Relaxed crystal structures

Fe6Be7 (R-3m), relaxed in r2SCAN:
{"group": "R-3m", "cell": {"a": 4.246, "c": 23.345}, "sites": [["Be", "3a", 0, 0, 0], ["Be", "18h", 0.1653, 0.8347, 0.7422], ["Fe", "6c", 0, 0, 0.1663], ["Fe", "6c", 0, 0, 0.3494], ["Fe", "6c", 0, 0, 0.4522]]}

Fe5Ni2Be6 (R-3m), relaxed in PBEsol:
{"group": "R-3m", "cell": {"a": 4.245, "c": 22.609}, "sites": [["Fe", "3a", 0, 0, 0], ["Be", "18h", 0.1658, 0.8342, 0.7461], ["Fe", "6c", 0, 0, 0.1684], ["Ni", "6c", 0, 0, 0.3481], ["Fe", "6c", 0, 0, 0.4538]]}

Mn2Fe5Be6 (R-3m), relaxed in PBEsol:
{"group": "R-3m", "cell": {"a": 4.194, "c": 22.948}, "sites": [["Fe", "3a", 0, 0, 0], ["Be", "18h", 0.1659, 0.8341, 0.7463], ["Fe", "6c", 0, 0, 0.168], ["Fe", "6c", 0, 0, 0.3508], ["Mn", "6c", 0, 0, 0.4567]]}

Fe6Be6Al (R-3m), relaxed in r2SCAN:
{"group": "R-3m", "cell": {"a": 4.329, "c": 23.998}, "sites": [["Al", "3a", 0, 0, 0], ["Be", "18h", 0.1632, 0.8368, 0.7472], ["Fe", "6c", 0, 0, 0.1665], ["Fe", "6c", 0, 0, 0.3499], ["Fe", "6c", 0, 0, 0.4528]]}
